Relaxed structures from a DFT study of Cu substituting for Al at the coincidence interface of RuAl(110) with Ti-terminated TiN(111)

They can include metastable forms and reference structures, such as a clean host or a free molecule. Learned potentials proposed many of the starting structures, and made any amorphous part.

A periodic cell (Al77CuN63Ru78Ti84), relaxed in r2SCAN with the first 68 atoms held:
303
Lattice="-2.9827 8.4365 0 -17.8964 -4.2182 0 0.049 0.2962 22.4024" pbc="T T T"
N -12.57 -0.913 18.349
N -15.535 -0.338 18.343
N -14.607 4.693 18.337
N -14.542 -3.151 18.364
N -17.485 -2.55 18.403
N -9.612 -1.518 18.416
N -18.515 0.248 18.357
N -7.617 0.705 18.439
N -10.617 1.309 18.4
N -13.598 1.882 18.378
N -16.556 2.457 18.387
N -19.497 3.048 18.406
N -8.658 3.514 18.415
N -11.647 4.104 18.364
N -3.623 5.074 18.389
N -6.622 5.694 18.447
N -4.571 7.875 18.431
N -4.587 0.071 18.464
N -2.596 2.283 18.455
N -5.631 2.909 18.454
N -9.627 6.313 18.472
Ti -12.896 -2.577 19.523
Ti -15.791 -1.997 19.533
Ti -11.995 2.434 19.497
Ti -0.883 2.808 19.515
Ti -14.958 3.036 19.514
Ti -12.997 5.222 19.54
Ti -4.922 6.165 19.546
Ti -7.98 -0.923 19.558
Ti -10.929 -0.317 19.562
Ti -13.887 0.222 19.587
Ti -2.849 0.608 19.623
Ti -16.855 0.752 19.596
Ti -5.904 1.201 19.615
Ti -8.972 1.828 19.593
Ti -3.946 3.429 19.582
Ti -17.883 3.623 19.553
Ti -7.011 4.033 19.61
Ti -10.038 4.619 19.611
Ti -1.94 5.539 19.564
Ti -7.95 6.827 19.589
Ti -2.895 8.449 19.572
Ru -15.34 4.634 21.64
Ru -18.453 4.808 21.649
Ru -12.335 0.42 21.672
Ru -9.36 0.365 21.673
Ru -15.378 0.53 21.69
Ru -18.414 0.641 21.697
Ru -0.652 0.641 21.748
Ru -12.19 4.625 21.726
Ru -3.452 4.836 21.716
Ru -6.486 0.363 21.788
Ru -9.165 4.659 21.817
Ru -6.302 4.822 21.774
Al -10.859 -1.746 21.929
Al -13.932 -1.593 21.899
Al -17.003 -1.483 21.92
Ru -3.638 0.549 21.852
Al -13.752 2.548 21.922
Al -10.732 2.527 21.921
Al -16.845 2.63 21.941
Al -7.798 2.546 21.99
Al -4.996 2.647 22.024
Al -2.088 2.718 21.974
Al -19.919 2.755 21.967
Al -10.791 6.669 22.092
Al -4.99 6.977 22.1
Al -7.888 6.814 22.215
Al -16.956 -3.951 1.537
Ru -15.447 -1.879 1.534
Ru -12.423 -1.934 1.526
Al -16.935 0.247 1.506
Al -13.907 0.189 1.491
Al -10.904 0.157 1.512
Ru -15.397 2.309 1.541
Al -16.917 4.435 1.488
Al -13.887 4.381 1.504
Al -2.032 4.485 1.545
Ru -9.427 -1.961 1.602
Ru -18.444 -1.84 1.587
Al -7.954 0.175 1.606
Al -2.046 0.27 1.628
Ru -12.382 2.273 1.556
Ru -9.412 2.279 1.601
Ru -6.463 2.313 1.648
Ru -18.426 2.363 1.561
Ru -3.511 2.357 1.634
Al -10.882 4.367 1.601
Al -4.968 4.454 1.626
Ru -3.509 6.601 1.64
Al -5.015 0.22 1.682
Al -7.901 4.407 1.667
Ru -9.439 6.495 1.735
Ru -6.459 6.569 1.742
Al -13.922 -1.903 3.644
Ru -18.419 0.225 3.646
Ru -15.421 0.209 3.605
Ru -12.416 0.197 3.614
Ru -18.403 4.44 3.633
Ru -15.411 4.42 3.618
Al -16.92 -1.89 3.678
Al -10.933 -1.911 3.682
Ru -9.435 0.197 3.68
Ru -0.513 0.232 3.701
Al -19.894 2.337 3.723
Al -16.915 2.323 3.659
Al -13.915 2.308 3.657
Al -10.92 2.307 3.707
Al -2.011 2.332 3.744
Ru -12.427 4.407 3.666
Ru -9.439 4.418 3.739
Ru -3.487 4.444 3.716
Ru -6.474 0.207 3.755
Ru -3.492 0.225 3.762
Al -7.95 2.317 3.768
Al -4.979 2.328 3.786
Ru -6.454 4.434 3.761
Al -10.951 6.526 3.781
Al -7.954 6.54 3.841
Al -4.964 6.551 3.814
Al -16.919 0.197 5.703
Al -13.926 0.211 5.674
Al -10.927 0.226 5.733
Al -16.904 4.423 5.733
Al -13.93 4.436 5.749
Ru -18.394 -1.922 5.822
Ru -15.408 -1.912 5.758
Ru -12.423 -1.892 5.764
Ru -9.456 -1.879 5.837
Al -7.95 0.228 5.849
Ru -18.396 2.303 5.803
Ru -15.427 2.316 5.759
Ru -12.441 2.336 5.777
Al -19.874 4.417 5.774
Al -10.957 4.444 5.809
Al -1.99 4.411 5.793
Al -4.976 0.215 5.886
Al -1.994 0.202 5.857
Ru -9.453 2.344 5.852
Ru -6.468 2.327 5.906
Ru -3.481 2.307 5.89
Al -7.964 4.441 5.862
Al -4.969 4.427 5.861
Ru -6.461 6.544 5.916
Ru -3.464 6.525 5.872
Ru -9.464 6.557 5.903
Al -13.883 -1.907 7.834
Ru -15.421 0.182 7.77
Ru -12.44 0.254 7.777
Al -13.979 2.343 7.846
Al -16.853 -1.956 7.888
Al -10.943 -1.863 7.907
Ru -18.373 0.148 7.874
Ru -0.459 0.155 7.929
Ru -9.466 0.273 7.911
Al -16.915 2.296 7.89
Al -11 2.381 7.913
Ru -18.373 4.393 7.881
Ru -15.42 4.437 7.866
Ru -12.468 4.471 7.911
Ru -6.438 0.242 8.038
Ru -3.484 0.193 8.031
Al -19.848 2.267 7.969
Al -4.967 2.319 8.046
Al -1.948 2.26 7.981
Al -7.991 2.362 8.007
Ru -6.486 4.445 7.983
Ru -3.456 4.392 7.957
Ru -9.5 4.473 7.963
Al -4.949 6.512 8.005
Al -10.974 6.595 7.998
Al -7.976 6.558 8.028
Al -13.944 0.228 9.697
Al -16.838 0.071 9.815
Al -11.041 0.374 9.819
Al -19.745 4.329 9.944
Al -1.907 4.293 9.948
Al -16.835 4.399 9.891
Al -14.033 4.497 9.922
Al -1.838 0.099 10.009
Al -7.997 0.359 9.994
Al -4.99 4.424 9.976
Al -11.109 4.513 9.994
Al -8.086 4.5 9.999
Ru -15.21 -1.942 10.063
Ru -12.363 -1.757 10.124
Ru -15.528 2.224 10.139
Ru -12.669 2.382 10.094
Ru -18.192 -2.025 10.163
Ru -9.494 -1.757 10.236
Cu -4.937 0.214 10.207
Ru -18.378 2.211 10.198
Ru -9.648 2.418 10.186
Ru -3.415 6.405 10.215
Ru -6.463 6.537 10.216
Ru -9.503 6.629 10.233
Ru -3.375 2.244 10.269
Ru -6.501 2.418 10.274
Ti -12.953 -2.582 12.299
Ti -16.007 -1.989 12.292
Ti -7.925 -1.065 12.346
Ti -13.888 0.23 12.323
Ti -11.798 2.438 12.303
Ti -1.048 2.823 12.34
Ti -14.826 3.023 12.305
Ti -3.946 3.424 12.348
Ti -17.894 3.629 12.332
Ti -12.868 5.229 12.32
Ti -2 5.737 12.349
Ti -4.986 6.304 12.302
Ti -7.954 6.818 12.308
Ti -10.875 -0.455 12.355
Ti -3.062 0.622 12.381
Ti -16.918 0.891 12.366
Ti -5.958 1.195 12.378
Ti -8.839 1.833 12.374
Ti -6.876 4.014 12.393
Ti -9.841 4.628 12.408
Ti -3.059 8.466 12.402
N -12.211 0.743 13.441
N -11.238 -2.084 13.474
N -14.269 -1.45 13.451
N -17.268 -0.819 13.483
N -9.241 0.136 13.496
N -1.369 1.169 13.511
N -15.216 1.362 13.466
N -4.316 1.768 13.544
N -18.215 1.982 13.525
N -10.189 2.954 13.548
N -13.179 3.541 13.496
N -2.338 4.01 13.507
N -16.207 4.147 13.459
N -5.28 4.597 13.521
N -19.243 4.773 13.46
N -8.239 5.168 13.534
N -11.22 5.746 13.511
N -6.282 -0.47 13.553
N -7.232 2.365 13.575
N -3.325 6.806 13.555
N -6.305 7.394 13.562
Ti -14.588 -3.134 14.643
Ti -17.566 -2.52 14.687
Ti -9.573 -1.543 14.699
Ti -12.573 -0.93 14.673
Ti -15.573 -0.32 14.667
Ti -18.567 0.301 14.701
Ti -7.612 0.676 14.74
Ti -10.569 1.275 14.69
Ti -13.541 1.863 14.655
Ti -2.647 2.296 14.719
Ti -16.534 2.491 14.676
Ti -19.526 3.116 14.707
Ti -11.565 4.094 14.723
Ti -14.567 4.7 14.672
Ti -3.642 5.134 14.711
Ti -6.618 5.715 14.718
Ti -9.576 6.299 14.727
Ti -4.634 7.93 14.745
Ti -4.643 0.081 14.764
Ti -5.605 2.889 14.756
Ti -8.571 3.502 14.761
N -12.906 -2.605 15.907
N -15.885 -2.004 15.922
N -10.92 -0.39 15.933
N -13.902 0.207 15.909
N -16.881 0.807 15.927
N -11.911 2.415 15.932
N -14.894 3.014 15.914
N -17.874 3.625 15.931
N -12.909 5.236 15.935
N -7.933 -0.99 15.978
N -2.972 0.623 15.99
N -5.949 1.225 16.004
N -8.927 1.822 15.976
N -0.978 2.823 15.954
N -3.965 3.431 15.981
N -6.943 4.042 15.996
N -9.925 4.642 15.978
N -1.972 5.637 15.956
N -4.958 6.248 15.985
N -7.935 6.848 16.002
N -2.966 8.451 15.959
Ti -14.214 -1.465 17.144
Ti -13.266 3.557 17.149
Ti -11.241 -2.057 17.171
Ti -17.206 -0.875 17.168
Ti -6.281 -0.45 17.238
Ti -9.28 0.164 17.214
Ti -12.26 0.759 17.182
Ti -1.291 1.14 17.227
Ti -15.222 1.345 17.189
Ti -18.198 1.922 17.198
Ti -7.271 2.355 17.241
Ti -10.273 2.962 17.19
Ti -2.314 3.94 17.205
Ti -16.231 4.162 17.155
Ti -5.304 4.564 17.234
Ti -19.194 4.759 17.193
Ti -11.267 5.78 17.222
Ti -3.27 6.755 17.212
Ti -6.265 7.377 17.244
Ti -4.268 1.753 17.27
Ti -8.296 5.193 17.257

A periodic cell (Al77CuN63Ru78Ti84), relaxed in r2SCAN with the first 68 atoms held:
303
Lattice="-2.9827 8.4365 0 -17.8964 -4.2182 0 0.049 0.2962 22.4024" pbc="T T T"
N -12.57 -0.913 18.349
N -15.535 -0.338 18.343
N -14.607 4.693 18.337
N -14.542 -3.151 18.364
N -17.485 -2.55 18.403
N -9.612 -1.518 18.416
N -18.515 0.248 18.357
N -7.617 0.705 18.439
N -10.617 1.309 18.4
N -13.598 1.882 18.378
N -16.556 2.457 18.387
N -19.497 3.048 18.406
N -8.658 3.514 18.415
N -11.647 4.104 18.364
N -3.623 5.074 18.389
N -6.622 5.694 18.447
N -4.571 7.875 18.431
N -4.587 0.071 18.464
N -2.596 2.283 18.455
N -5.631 2.909 18.454
N -9.627 6.313 18.472
Ti -12.896 -2.577 19.523
Ti -15.791 -1.997 19.533
Ti -11.995 2.434 19.497
Ti -0.883 2.808 19.515
Ti -14.958 3.036 19.514
Ti -12.997 5.222 19.54
Ti -4.922 6.165 19.546
Ti -7.98 -0.923 19.558
Ti -10.929 -0.317 19.562
Ti -13.887 0.222 19.587
Ti -2.849 0.608 19.623
Ti -16.855 0.752 19.596
Ti -5.904 1.201 19.615
Ti -8.972 1.828 19.593
Ti -3.946 3.429 19.582
Ti -17.883 3.623 19.553
Ti -7.011 4.033 19.61
Ti -10.038 4.619 19.611
Ti -1.94 5.539 19.564
Ti -7.95 6.827 19.589
Ti -2.895 8.449 19.572
Ru -15.34 4.634 21.64
Ru -18.453 4.808 21.649
Ru -12.335 0.42 21.672
Ru -9.36 0.365 21.673
Ru -15.378 0.53 21.69
Ru -18.414 0.641 21.697
Ru -0.652 0.641 21.748
Ru -12.19 4.625 21.726
Ru -3.452 4.836 21.716
Ru -6.486 0.363 21.788
Ru -9.165 4.659 21.817
Ru -6.302 4.822 21.774
Al -10.859 -1.746 21.929
Al -13.932 -1.593 21.899
Al -17.003 -1.483 21.92
Ru -3.638 0.549 21.852
Al -13.752 2.548 21.922
Al -10.732 2.527 21.921
Al -16.845 2.63 21.941
Al -7.798 2.546 21.99
Al -4.996 2.647 22.024
Al -2.088 2.718 21.974
Al -19.919 2.755 21.967
Al -10.791 6.669 22.092
Al -4.99 6.977 22.1
Al -7.888 6.814 22.215
Al -16.956 -3.951 1.535
Ru -15.449 -1.878 1.534
Ru -12.424 -1.934 1.526
Al -16.939 0.247 1.509
Al -13.909 0.188 1.491
Al -10.907 0.158 1.509
Ru -15.399 2.309 1.541
Al -16.918 4.436 1.488
Al -13.888 4.382 1.504
Al -2.033 4.486 1.547
Ru -9.428 -1.961 1.602
Ru -18.445 -1.839 1.588
Al -7.955 0.176 1.603
Al -2.047 0.27 1.627
Ru -12.384 2.273 1.555
Ru -9.413 2.28 1.6
Ru -6.462 2.313 1.647
Ru -18.427 2.364 1.56
Ru -3.511 2.357 1.636
Al -10.882 4.367 1.602
Al -4.967 4.454 1.626
Ru -3.51 6.601 1.639
Al -5.015 0.22 1.682
Al -7.901 4.407 1.668
Ru -9.439 6.495 1.736
Ru -6.461 6.567 1.742
Al -13.924 -1.902 3.644
Ru -15.425 0.21 3.606
Ru -12.419 0.198 3.613
Ru -18.405 4.441 3.634
Ru -15.414 4.42 3.618
Al -16.924 -1.888 3.68
Al -10.937 -1.912 3.682
Ru -18.425 0.226 3.652
Ru -9.441 0.197 3.675
Ru -0.511 0.231 3.699
Al -19.896 2.338 3.724
Al -16.919 2.323 3.659
Al -13.917 2.309 3.657
Al -10.923 2.309 3.705
Al -2.012 2.333 3.747
Ru -12.429 4.408 3.665
Ru -9.436 4.417 3.741
Ru -3.489 4.447 3.718
Ru -6.475 0.21 3.753
Ru -3.494 0.226 3.763
Al -7.95 2.317 3.766
Al -4.979 2.328 3.787
Ru -6.454 4.435 3.761
Al -10.952 6.526 3.781
Al -7.955 6.541 3.842
Al -4.966 6.554 3.814
Al -16.923 0.198 5.705
Al -13.93 0.212 5.674
Al -10.931 0.226 5.73
Al -16.906 4.424 5.732
Al -13.932 4.436 5.749
Ru -18.396 -1.916 5.826
Ru -15.411 -1.911 5.758
Ru -12.427 -1.891 5.764
Ru -9.46 -1.881 5.836
Al -7.964 0.229 5.831
Al -1.986 0.206 5.842
Ru -18.4 2.302 5.803
Ru -15.431 2.317 5.758
Ru -12.444 2.336 5.776
Ru -9.454 2.347 5.847
Al -19.878 4.419 5.775
Al -10.961 4.445 5.807
Al -2.007 4.414 5.814
Al -4.977 0.218 5.876
Ru -6.471 2.337 5.905
Ru -3.485 2.315 5.894
Al -7.956 4.445 5.877
Al -4.969 4.43 5.872
Ru -6.463 6.539 5.917
Ru -3.467 6.524 5.874
Ru -9.465 6.555 5.903
Al -13.887 -1.905 7.833
Ru -15.428 0.185 7.773
Ru -12.446 0.255 7.774
Al -13.983 2.345 7.847
Al -16.856 -1.952 7.89
Al -10.945 -1.861 7.908
Ru -18.382 0.153 7.877
Ru -0.459 0.161 7.932
Ru -9.474 0.276 7.906
Al -16.918 2.299 7.889
Al -11.003 2.383 7.91
Ru -18.374 4.395 7.879
Ru -15.422 4.439 7.866
Ru -12.469 4.471 7.912
Ru -6.48 0.245 7.991
Ru -3.456 0.192 7.993
Al -19.855 2.266 7.965
Al -1.955 2.276 7.982
Al -7.997 2.375 8.007
Ru -6.458 4.44 8.021
Ru -3.499 4.397 8.008
Ru -9.5 4.476 7.957
Al -4.95 6.51 8.016
Al -10.981 6.592 8.002
Al -7.976 6.556 8.021
Al -4.967 2.315 8.051
Al -13.947 0.233 9.697
Al -16.846 0.072 9.817
Al -11.048 0.372 9.816
Al -19.742 4.339 9.941
Al -16.838 4.402 9.89
Al -14.036 4.499 9.922
Al -1.848 0.094 10.003
Al -4.924 0.2 10.022
Al -8.004 0.355 9.983
Al -1.913 4.292 9.96
Al -11.106 4.516 9.995
Al -8.096 4.492 10.003
Ru -15.214 -1.936 10.061
Ru -12.369 -1.756 10.123
Ru -15.533 2.226 10.139
Ru -12.671 2.385 10.095
Ru -18.199 -2.026 10.167
Ru -9.494 -1.755 10.238
Ru -18.38 2.217 10.195
Ru -9.656 2.414 10.182
Cu -4.979 4.416 10.168
Ru -3.415 6.41 10.205
Ru -6.458 6.501 10.216
Ru -9.507 6.625 10.238
Ru -3.375 2.239 10.271
Ru -6.505 2.405 10.274
Ti -12.951 -2.583 12.299
Ti -16.006 -1.991 12.291
Ti -13.887 0.229 12.323
Ti -11.798 2.437 12.302
Ti -1.046 2.824 12.345
Ti -14.826 3.022 12.304
Ti -3.953 3.431 12.345
Ti -17.893 3.627 12.332
Ti -12.865 5.227 12.319
Ti -2.003 5.734 12.345
Ti -4.975 6.292 12.296
Ti -7.94 6.829 12.311
Ti -7.921 -1.067 12.352
Ti -10.872 -0.456 12.354
Ti -3.065 0.617 12.375
Ti -16.918 0.89 12.367
Ti -5.965 1.198 12.38
Ti -8.839 1.835 12.37
Ti -6.866 4.018 12.389
Ti -9.839 4.621 12.417
Ti -3.06 8.46 12.393
N -14.268 -1.451 13.45
N -12.21 0.742 13.44
N -11.236 -2.085 13.473
N -17.267 -0.821 13.484
N -9.239 0.137 13.495
N -1.37 1.166 13.509
N -15.215 1.361 13.466
N -4.312 1.77 13.544
N -18.214 1.98 13.523
N -10.188 2.952 13.548
N -13.178 3.54 13.497
N -2.342 4.006 13.506
N -16.207 4.146 13.459
N -5.278 4.593 13.53
N -19.243 4.771 13.458
N -8.232 5.171 13.531
N -11.218 5.746 13.512
N -6.284 -0.472 13.559
N -7.228 2.364 13.572
N -3.322 6.805 13.553
N -6.301 7.389 13.563
Ti -14.587 -3.135 14.642
Ti -17.564 -2.524 14.685
Ti -9.572 -1.545 14.698
Ti -12.572 -0.931 14.672
Ti -15.572 -0.322 14.667
Ti -18.569 0.301 14.699
Ti -7.612 0.677 14.742
Ti -10.567 1.275 14.688
Ti -13.541 1.862 14.655
Ti -2.642 2.294 14.723
Ti -16.533 2.491 14.676
Ti -19.525 3.114 14.705
Ti -11.564 4.093 14.722
Ti -14.566 4.7 14.672
Ti -3.64 5.13 14.711
Ti -6.615 5.711 14.721
Ti -9.573 6.296 14.729
Ti -4.633 7.927 14.741
Ti -4.643 0.083 14.762
Ti -5.603 2.89 14.755
Ti -8.569 3.497 14.765
N -12.906 -2.606 15.906
N -15.884 -2.005 15.921
N -10.92 -0.391 15.933
N -13.902 0.206 15.908
N -16.881 0.806 15.926
N -11.911 2.414 15.932
N -14.894 3.013 15.914
N -17.874 3.625 15.931
N -12.908 5.235 15.935
N -7.932 -0.991 15.978
N -2.971 0.622 15.989
N -5.947 1.223 16.005
N -8.927 1.82 15.976
N -0.977 2.822 15.953
N -3.963 3.429 15.981
N -6.941 4.042 15.996
N -9.923 4.642 15.979
N -1.971 5.636 15.956
N -4.956 6.248 15.984
N -7.934 6.848 16.002
N -2.965 8.45 15.958
Ti -14.213 -1.465 17.144
Ti -13.266 3.557 17.148
Ti -11.24 -2.057 17.17
Ti -17.206 -0.876 17.166
Ti -6.281 -0.451 17.239
Ti -9.281 0.164 17.213
Ti -12.26 0.759 17.182
Ti -1.291 1.139 17.226
Ti -15.222 1.345 17.189
Ti -18.197 1.922 17.198
Ti -7.27 2.355 17.24
Ti -10.272 2.962 17.188
Ti -2.313 3.941 17.208
Ti -16.231 4.162 17.155
Ti -5.304 4.564 17.235
Ti -19.194 4.758 17.193
Ti -11.268 5.78 17.223
Ti -3.27 6.755 17.212
Ti -6.265 7.378 17.243
Ti -4.268 1.753 17.27
Ti -8.296 5.193 17.258

A periodic cell (Al77CuN63Ru78Ti84), relaxed in r2SCAN with the first 68 atoms held:
303
Lattice="-2.9827 8.4365 0 -17.8964 -4.2182 0 0.049 0.2962 22.4024" pbc="T T T"
N -12.57 -0.913 18.349
N -15.535 -0.338 18.343
N -14.607 4.693 18.337
N -14.542 -3.151 18.364
N -17.485 -2.55 18.403
N -9.612 -1.518 18.416
N -18.515 0.248 18.357
N -7.617 0.705 18.439
N -10.617 1.309 18.4
N -13.598 1.882 18.378
N -16.556 2.457 18.387
N -19.497 3.048 18.406
N -8.658 3.514 18.415
N -11.647 4.104 18.364
N -3.623 5.074 18.389
N -6.622 5.694 18.447
N -4.571 7.875 18.431
N -4.587 0.071 18.464
N -2.596 2.283 18.455
N -5.631 2.909 18.454
N -9.627 6.313 18.472
Ti -12.896 -2.577 19.523
Ti -15.791 -1.997 19.533
Ti -11.995 2.434 19.497
Ti -0.883 2.808 19.515
Ti -14.958 3.036 19.514
Ti -12.997 5.222 19.54
Ti -4.922 6.165 19.546
Ti -7.98 -0.923 19.558
Ti -10.929 -0.317 19.562
Ti -13.887 0.222 19.587
Ti -2.849 0.608 19.623
Ti -16.855 0.752 19.596
Ti -5.904 1.201 19.615
Ti -8.972 1.828 19.593
Ti -3.946 3.429 19.582
Ti -17.883 3.623 19.553
Ti -7.011 4.033 19.61
Ti -10.038 4.619 19.611
Ti -1.94 5.539 19.564
Ti -7.95 6.827 19.589
Ti -2.895 8.449 19.572
Ru -15.34 4.634 21.64
Ru -18.453 4.808 21.649
Ru -12.335 0.42 21.672
Ru -9.36 0.365 21.673
Ru -15.378 0.53 21.69
Ru -18.414 0.641 21.697
Ru -0.652 0.641 21.748
Ru -12.19 4.625 21.726
Ru -3.452 4.836 21.716
Ru -6.486 0.363 21.788
Ru -9.165 4.659 21.817
Ru -6.302 4.822 21.774
Al -10.859 -1.746 21.929
Al -13.932 -1.593 21.899
Al -17.003 -1.483 21.92
Ru -3.638 0.549 21.852
Al -13.752 2.548 21.922
Al -10.732 2.527 21.921
Al -16.845 2.63 21.941
Al -7.798 2.546 21.99
Al -4.996 2.647 22.024
Al -2.088 2.718 21.974
Al -19.919 2.755 21.967
Al -10.791 6.669 22.092
Al -4.99 6.977 22.1
Al -7.888 6.814 22.215
Al -16.955 -3.952 1.534
Ru -15.447 -1.88 1.534
Ru -12.423 -1.935 1.527
Al -16.936 0.246 1.506
Al -13.908 0.187 1.492
Al -10.906 0.157 1.51
Ru -15.398 2.309 1.542
Al -16.917 4.435 1.488
Al -13.887 4.38 1.507
Al -2.034 4.484 1.546
Ru -9.428 -1.962 1.604
Ru -18.445 -1.841 1.587
Al -7.955 0.174 1.605
Al -2.047 0.268 1.626
Ru -12.384 2.272 1.555
Ru -9.414 2.278 1.601
Ru -6.463 2.312 1.648
Ru -18.426 2.362 1.561
Ru -3.512 2.356 1.635
Al -10.884 4.365 1.602
Al -4.969 4.453 1.626
Ru -3.51 6.6 1.639
Al -5.017 0.218 1.681
Al -7.902 4.405 1.667
Ru -9.441 6.493 1.737
Ru -6.461 6.566 1.741
Al -13.924 -1.904 3.644
Ru -18.421 0.224 3.645
Ru -15.423 0.209 3.605
Ru -12.418 0.195 3.615
Ru -18.404 4.438 3.632
Ru -15.412 4.418 3.619
Al -16.921 -1.891 3.678
Al -10.934 -1.914 3.684
Ru -9.441 0.197 3.679
Ru -0.512 0.231 3.696
Al -19.896 2.335 3.723
Al -16.917 2.322 3.659
Al -13.915 2.307 3.658
Al -10.923 2.307 3.708
Al -2.012 2.331 3.743
Ru -12.425 4.406 3.671
Ru -9.441 4.414 3.741
Ru -3.492 4.444 3.716
Ru -6.475 0.204 3.755
Ru -3.494 0.22 3.76
Al -7.952 2.313 3.768
Al -4.981 2.324 3.786
Ru -6.457 4.431 3.761
Al -10.952 6.525 3.785
Al -7.957 6.537 3.843
Al -4.967 6.549 3.813
Al -16.922 0.195 5.703
Al -13.929 0.209 5.674
Al -10.929 0.224 5.733
Al -16.905 4.42 5.733
Ru -18.394 -1.922 5.82
Ru -15.41 -1.914 5.758
Ru -12.426 -1.894 5.764
Ru -9.459 -1.884 5.841
Al -7.964 0.224 5.835
Al -1.986 0.199 5.84
Ru -18.398 2.301 5.803
Ru -15.429 2.314 5.759
Ru -12.442 2.335 5.78
Al -19.876 4.414 5.773
Al -13.932 4.433 5.751
Al -10.949 4.444 5.825
Al -1.992 4.41 5.793
Al -4.979 0.216 5.877
Ru -9.456 2.345 5.853
Ru -6.474 2.331 5.905
Ru -3.482 2.309 5.887
Al -7.97 4.44 5.869
Al -4.982 4.423 5.873
Ru -9.464 6.55 5.909
Ru -6.465 6.533 5.917
Ru -3.469 6.52 5.871
Al -13.886 -1.909 7.833
Ru -15.426 0.179 7.771
Ru -12.445 0.254 7.774
Al -13.984 2.341 7.848
Al -16.858 -1.96 7.889
Al -10.948 -1.867 7.909
Ru -18.377 0.147 7.876
Ru -0.459 0.149 7.928
Ru -9.475 0.266 7.911
Al -16.917 2.293 7.89
Al -10.997 2.385 7.915
Ru -18.374 4.391 7.879
Ru -15.421 4.434 7.867
Ru -12.468 4.467 7.911
Ru -6.48 0.243 7.995
Ru -3.454 0.191 7.991
Al -19.852 2.263 7.969
Al -4.968 2.316 8.025
Al -1.947 2.262 7.983
Al -8.002 2.361 8.025
Ru -6.527 4.441 8.023
Ru -3.463 4.386 7.953
Ru -9.474 4.474 7.999
Al -4.955 6.496 8.008
Al -10.975 6.583 8.004
Al -7.979 6.559 8.04
Al -13.949 0.225 9.697
Al -16.843 0.065 9.818
Al -11.05 0.369 9.817
Al -19.746 4.325 9.942
Al -1.916 4.29 9.948
Al -16.838 4.394 9.89
Al -14.033 4.496 9.922
Al -1.844 0.093 10.001
Al -4.925 0.205 10.024
Al -7.998 0.358 9.991
Al -4.986 4.418 9.981
Al -11.112 4.513 9.997
Ru -15.214 -1.946 10.061
Ru -12.37 -1.762 10.121
Ru -15.531 2.22 10.141
Ru -12.674 2.377 10.093
Ru -18.2 -2.032 10.166
Ru -9.499 -1.755 10.233
Ru -18.38 2.207 10.198
Ru -9.653 2.417 10.193
Cu -8.087 4.491 10.168
Ru -3.417 6.405 10.213
Ru -6.461 6.512 10.226
Ru -9.509 6.622 10.247
Ru -3.38 2.24 10.27
Ru -6.484 2.41 10.262
Ti -12.951 -2.582 12.299
Ti -16.006 -1.989 12.292
Ti -7.915 -1.068 12.339
Ti -13.886 0.23 12.323
Ti -11.797 2.438 12.299
Ti -1.045 2.824 12.342
Ti -14.824 3.023 12.304
Ti -17.893 3.628 12.333
Ti -12.859 5.227 12.318
Ti -2.002 5.736 12.349
Ti -4.985 6.308 12.308
Ti -7.947 6.834 12.321
Ti -10.872 -0.457 12.354
Ti -3.064 0.617 12.38
Ti -16.916 0.892 12.367
Ti -5.959 1.204 12.381
Ti -8.842 1.832 12.365
Ti -3.958 3.433 12.364
Ti -6.881 4.029 12.376
Ti -9.825 4.614 12.394
Ti -3.059 8.467 12.401
N -14.268 -1.45 13.45
N -12.208 0.743 13.439
N -11.235 -2.086 13.472
N -17.266 -0.818 13.484
N -9.241 0.134 13.493
N -1.37 1.17 13.512
N -15.214 1.362 13.467
N -4.313 1.77 13.549
N -18.214 1.982 13.525
N -10.187 2.954 13.546
N -13.176 3.541 13.495
N -2.34 4.009 13.507
N -16.206 4.147 13.458
N -5.284 4.602 13.522
N -19.241 4.774 13.46
N -8.237 5.172 13.534
N -11.213 5.744 13.507
N -6.284 -0.468 13.558
N -7.229 2.367 13.568
N -3.322 6.808 13.556
N -6.302 7.394 13.569
Ti -14.586 -3.134 14.643
Ti -17.564 -2.52 14.687
Ti -9.572 -1.544 14.696
Ti -12.571 -0.93 14.672
Ti -15.571 -0.321 14.667
Ti -18.567 0.302 14.7
Ti -7.613 0.676 14.735
Ti -10.568 1.275 14.689
Ti -13.539 1.863 14.654
Ti -2.644 2.298 14.721
Ti -16.533 2.492 14.677
Ti -19.524 3.116 14.707
Ti -11.561 4.092 14.719
Ti -14.565 4.701 14.671
Ti -3.643 5.135 14.714
Ti -6.612 5.71 14.723
Ti -9.577 6.297 14.729
Ti -4.632 7.932 14.746
Ti -4.642 0.086 14.767
Ti -5.608 2.893 14.756
Ti -8.568 3.498 14.758
N -12.905 -2.605 15.906
N -15.883 -2.003 15.922
N -10.919 -0.391 15.932
N -13.901 0.207 15.908
N -16.88 0.807 15.927
N -11.91 2.415 15.931
N -14.893 3.014 15.914
N -17.873 3.626 15.931
N -12.906 5.235 15.933
N -7.932 -0.99 15.977
N -2.972 0.624 15.992
N -5.949 1.225 16.005
N -8.926 1.821 15.975
N -0.977 2.823 15.954
N -3.965 3.431 15.981
N -6.943 4.042 15.997
N -9.924 4.642 15.977
N -1.971 5.637 15.956
N -4.957 6.249 15.987
N -7.935 6.848 16.002
N -2.965 8.452 15.96
Ti -14.212 -1.465 17.144
Ti -13.265 3.557 17.148
Ti -11.24 -2.057 17.17
Ti -17.206 -0.875 17.167
Ti -6.282 -0.45 17.238
Ti -9.28 0.164 17.212
Ti -12.26 0.76 17.182
Ti -1.291 1.14 17.228
Ti -15.221 1.345 17.189
Ti -18.197 1.922 17.198
Ti -7.271 2.355 17.239
Ti -10.272 2.962 17.188
Ti -2.313 3.941 17.207
Ti -16.23 4.162 17.155
Ti -5.304 4.564 17.237
Ti -19.194 4.759 17.193
Ti -11.268 5.78 17.222
Ti -3.27 6.755 17.213
Ti -6.266 7.377 17.244
Ti -4.268 1.754 17.27
Ti -8.296 5.193 17.256
